Relaxed structures: Fm-3m YN(100) on P63mc CdS(10-10)

7 cells of YN(100) on 3 of CdS(10-10), with [01-3] along [1-21-3]; the film is strained by +2.8% and −2.0% in the plane and +0.0% along its normal. The learned potential PET-MAD placed the film on the substrate, for up to three pairs of terminations. DFT then relaxed up to 6 Å on each side of the interface, with the rest of the substrate held and the rest of the film rigid, and the same atoms of each slab alone.

The interface (36 Cd, 70 N, 36 S and 70 Y atoms), relaxed in r2SCAN+rVV10:
212
Lattice="4.1492 6.7608 0 -8.2985 6.7608 0 0 0 57.6" pbc="T T F"
S -2.075 4.019 6.978
S 2.075 4.019 6.978
S -2.075 10.78 6.978
Cd -6.221 6.305 7.73
Cd -2.071 6.305 7.73
Cd 2.078 6.305 7.73
Cd 0 3.365 8.218
Cd -4.149 10.125 8.218
Cd 0 10.125 8.218
S 0.002 0.775 8.367
S -4.147 7.536 8.367
S 0.002 7.536 8.367
S -4.149 4.176 10.683
S 0 4.177 10.683
S -4.149 10.937 10.683
Cd -4.149 6.713 10.786
Cd 0 6.713 10.786
Cd -4.149 13.474 10.786
Cd -2.075 3.383 11.91
Cd 2.075 3.383 11.91
S -6.224 7.603 11.91
S -2.075 7.603 11.91
S 2.075 7.603 11.91
Cd -2.075 10.144 11.91
S -2.075 4.223 14.306
S 2.075 4.223 14.306
Cd -6.224 6.764 14.306
Cd -2.075 6.763 14.306
Cd 2.075 6.764 14.306
S -2.075 10.983 14.306
S 0 0.842 15.503
Cd -4.149 3.383 15.503
Cd 0 3.383 15.503
S -4.149 7.603 15.503
S 0 7.603 15.503
Cd -4.149 10.144 15.503
Cd 0 0.003 17.899
S -4.149 4.223 17.899
S 0 4.223 17.899
Cd -4.149 6.763 17.899
Cd 0 6.764 17.899
S -4.149 10.983 17.899
Cd -2.075 3.383 19.097
Cd 2.075 3.383 19.097
S -6.224 7.603 19.097
S -2.075 7.603 19.097
S 2.075 7.603 19.097
Cd -2.075 10.144 19.097
S -2.075 4.223 21.492
S 2.075 4.223 21.492
Cd -6.224 6.764 21.492
Cd -2.075 6.763 21.492
Cd 2.075 6.764 21.492
S -2.075 10.983 21.492
S -0.004 7.746 22.497
S 0.004 0.85 22.598
Cd 0.007 3.358 22.631
S -4.158 7.592 22.659
Cd -4.154 10.137 22.746
Cd -4.146 3.52 22.821
Cd -0.175 6.882 24.814
S -0.128 4.306 24.995
Cd -8.037 6.774 24.966
Cd -4.203 6.832 25.086
S -4.123 11.003 25.189
S -3.946 4.226 25.297
S 2.074 7.292 25.871
S -2.107 7.757 26.033
S -6.213 7.805 26.212
Cd -1.765 2.994 26.35
Cd 1.937 4.477 26.377
Cd -1.985 10.285 26.369
N -1.385 2.856 28.624
N 1.613 4.682 28.61
Y 1.056 2.232 28.666
Y -0.819 5.284 28.703
Y -5.521 6.239 28.652
Y 2.179 7.147 28.674
Y -2.586 8.05 28.731
N -1.954 10.559 28.661
Y -3.775 3.298 28.78
N -3.17 5.685 28.846
Y -4.297 11.002 28.781
N -7.933 6.635 28.87
N -0.153 7.625 28.874
N -4.858 8.645 28.904
N 0.983 2.344 31.086
Y -1.353 2.799 31.118
N -3.746 3.293 31.098
Y 1.587 4.726 31.124
N -0.757 5.185 31.069
Y -3.168 5.705 31.14
N -5.523 6.169 31.129
Y -7.894 6.666 31.129
N 2.186 7.15 31.133
Y -0.179 7.628 31.135
Y -4.923 8.584 31.149
N -4.329 11.015 31.115
N -2.545 8.126 31.165
Y -1.966 10.53 31.157
Y 1.002 2.318 33.57
N -1.369 2.801 33.57
Y -3.74 3.284 33.57
N 1.594 4.733 33.57
Y -0.777 5.215 33.57
N -3.148 5.698 33.57
Y -5.519 6.181 33.57
N -7.89 6.664 33.57
Y 2.187 7.147 33.57
N -0.184 7.63 33.57
Y -2.555 8.113 33.57
N -4.926 8.596 33.57
N -1.962 10.528 33.57
Y -4.333 11.01 33.57
N 1.002 2.318 36.014
Y -1.369 2.801 36.014
N -3.74 3.284 36.014
Y 1.594 4.733 36.014
N -0.777 5.215 36.014
Y -3.148 5.698 36.014
N -5.519 6.181 36.014
Y -7.89 6.664 36.014
N 2.187 7.147 36.014
Y -0.184 7.63 36.014
N -2.555 8.113 36.014
Y -4.926 8.596 36.014
Y -1.962 10.528 36.014
N -4.333 11.01 36.014
Y 1.002 2.318 38.458
N -1.369 2.801 38.458
Y -3.74 3.284 38.458
N 1.594 4.733 38.458
Y -0.777 5.215 38.458
N -3.148 5.698 38.458
Y -5.519 6.181 38.458
N -7.89 6.664 38.458
Y 2.187 7.147 38.458
N -0.184 7.63 38.458
Y -2.555 8.113 38.458
N -4.926 8.596 38.458
N -1.962 10.528 38.458
Y -4.333 11.01 38.458
N 1.002 2.318 40.902
Y -1.369 2.801 40.902
N -3.74 3.284 40.902
Y 1.594 4.733 40.902
N -0.777 5.215 40.902
Y -3.148 5.698 40.902
N -5.519 6.181 40.902
Y -7.89 6.664 40.902
N 2.187 7.147 40.902
Y -0.184 7.63 40.902
N -2.555 8.113 40.902
Y -4.926 8.596 40.902
Y -1.962 10.528 40.902
N -4.333 11.01 40.902
Y 1.002 2.318 43.346
N -1.369 2.801 43.346
Y -3.74 3.284 43.346
N 1.594 4.733 43.346
Y -0.777 5.215 43.346
N -3.148 5.698 43.346
Y -5.519 6.181 43.346
N -7.89 6.664 43.346
Y 2.187 7.147 43.346
N -0.184 7.63 43.346
Y -2.555 8.113 43.346
N -4.926 8.596 43.346
N -1.962 10.528 43.346
Y -4.333 11.01 43.346
N 1.002 2.318 45.79
Y -1.369 2.801 45.79
N -3.74 3.284 45.79
Y 1.594 4.733 45.79
N -0.777 5.215 45.79
Y -3.148 5.698 45.79
N -5.519 6.181 45.79
Y -7.89 6.664 45.79
N 2.187 7.147 45.79
Y -0.184 7.63 45.79
N -2.555 8.113 45.79
Y -4.926 8.596 45.79
Y -1.962 10.528 45.79
N -4.333 11.01 45.79
Y 1.002 2.318 48.237
Y -3.74 3.284 48.237
Y -0.776 5.215 48.237
Y -5.518 6.181 48.237
Y 2.188 7.147 48.237
Y -2.554 8.113 48.237
Y -4.332 11.01 48.237
N -1.372 2.798 48.254
N 1.592 4.729 48.254
N -3.15 5.695 48.254
N -7.892 6.661 48.254
N -0.186 7.627 48.254
N -4.928 8.593 48.254
N -1.965 10.524 48.254
N 0.999 2.313 50.575
Y -1.371 2.796 50.611
N -3.743 3.279 50.575
Y 1.593 4.728 50.611
N -0.779 5.211 50.575
Y -3.149 5.693 50.611
N -5.521 6.176 50.575
Y -7.891 6.659 50.611
N 2.185 7.142 50.575
Y -0.185 7.625 50.611
N -2.557 8.108 50.575
Y -4.927 8.591 50.611
Y -1.964 10.523 50.611
N -4.336 11.005 50.575

The strained slab of Fm-3m YN(100) alone (70 N and 70 Y atoms), relaxed in r2SCAN+rVV10:
140
Lattice="4.1492 6.7608 0 -8.2985 6.7608 0 0 0 35.84" pbc="T T F"
Y 1.005 2.322 6.99
N -1.367 2.806 7.035
Y -3.737 3.288 6.99
N 1.597 4.738 7.035
Y -0.774 5.219 6.99
N -3.145 5.704 7.035
Y -5.516 6.185 6.99
N -7.887 6.67 7.035
Y 2.19 7.151 6.99
N -0.181 7.636 7.035
Y -2.552 8.117 6.99
N -4.923 8.601 7.035
N -1.959 10.533 7.035
Y -4.33 11.014 6.99
N 1.005 2.324 9.35
N -3.737 3.289 9.35
N -0.773 5.221 9.35
N -5.516 6.187 9.35
N 2.19 7.153 9.35
N -2.552 8.118 9.35
N -4.33 11.016 9.35
Y -1.366 2.804 9.368
Y 1.597 4.736 9.368
Y -3.145 5.702 9.368
Y -7.887 6.668 9.368
Y -0.181 7.634 9.368
Y -4.923 8.6 9.368
Y -1.959 10.531 9.368
Y 1.005 2.323 11.809
N -1.366 2.806 11.809
Y -3.737 3.289 11.809
N 1.598 4.738 11.809
Y -0.773 5.221 11.809
N -3.144 5.704 11.809
Y -5.515 6.187 11.809
N -7.886 6.669 11.809
Y 2.19 7.152 11.809
N -0.181 7.635 11.809
Y -2.552 8.118 11.809
N -4.923 8.601 11.809
N -1.959 10.533 11.809
Y -4.33 11.016 11.809
N 1.005 2.323 14.253
Y -1.366 2.806 14.253
N -3.737 3.289 14.253
Y 1.598 4.738 14.253
N -0.773 5.221 14.253
Y -3.144 5.704 14.253
N -5.515 6.187 14.253
Y -7.886 6.669 14.253
N 2.19 7.152 14.253
Y -0.181 7.635 14.253
N -2.552 8.118 14.253
Y -4.923 8.601 14.253
Y -1.959 10.533 14.253
N -4.33 11.016 14.253
Y 1.005 2.323 16.697
N -1.366 2.806 16.697
Y -3.737 3.289 16.697
N 1.598 4.738 16.697
Y -0.773 5.221 16.697
N -3.144 5.704 16.697
Y -5.515 6.187 16.697
N -7.886 6.669 16.697
Y 2.19 7.152 16.697
N -0.181 7.635 16.697
Y -2.552 8.118 16.697
N -4.923 8.601 16.697
N -1.959 10.533 16.697
Y -4.33 11.016 16.697
N 1.005 2.323 19.141
Y -1.366 2.806 19.141
N -3.737 3.289 19.141
Y 1.598 4.738 19.141
N -0.773 5.221 19.141
Y -3.144 5.704 19.141
N -5.515 6.187 19.141
Y -7.886 6.669 19.141
N 2.19 7.152 19.141
Y -0.181 7.635 19.141
N -2.552 8.118 19.141
Y -4.923 8.601 19.141
Y -1.959 10.533 19.141
N -4.33 11.016 19.141
Y 1.005 2.323 21.585
N -1.366 2.806 21.585
Y -3.737 3.289 21.585
N 1.598 4.738 21.585
Y -0.773 5.221 21.585
N -3.144 5.704 21.585
Y -5.515 6.187 21.585
N -7.886 6.669 21.585
Y 2.19 7.152 21.585
N -0.181 7.635 21.585
Y -2.552 8.118 21.585
N -4.923 8.601 21.585
N -1.959 10.533 21.585
Y -4.33 11.016 21.585
N 1.005 2.323 24.029
Y -1.366 2.806 24.029
N -3.737 3.289 24.029
Y 1.598 4.738 24.029
N -0.773 5.221 24.029
Y -3.144 5.704 24.029
N -5.515 6.187 24.029
Y -7.886 6.669 24.029
N 2.19 7.152 24.029
Y -0.181 7.635 24.029
N -2.552 8.118 24.029
Y -4.923 8.601 24.029
Y -1.959 10.533 24.029
N -4.33 11.016 24.029
Y 1.006 2.323 26.476
N -1.369 2.803 26.493
Y -3.736 3.289 26.476
N 1.595 4.735 26.493
Y -0.772 5.22 26.476
N -3.147 5.7 26.493
Y -5.514 6.186 26.476
N -7.889 6.666 26.493
Y 2.191 7.152 26.476
N -0.183 7.632 26.493
Y -2.551 8.118 26.476
N -4.925 8.598 26.493
N -1.961 10.53 26.493
Y -4.329 11.015 26.476
N 1.002 2.318 28.814
N -3.74 3.284 28.814
N -0.776 5.216 28.814
N -5.518 6.182 28.814
N 2.188 7.147 28.814
N -2.554 8.113 28.814
N -4.332 11.011 28.814
Y -1.368 2.801 28.85
Y 1.596 4.733 28.85
Y -3.146 5.699 28.85
Y -7.888 6.664 28.85
Y -0.182 7.63 28.85
Y -4.924 8.596 28.85
Y -1.96 10.528 28.85
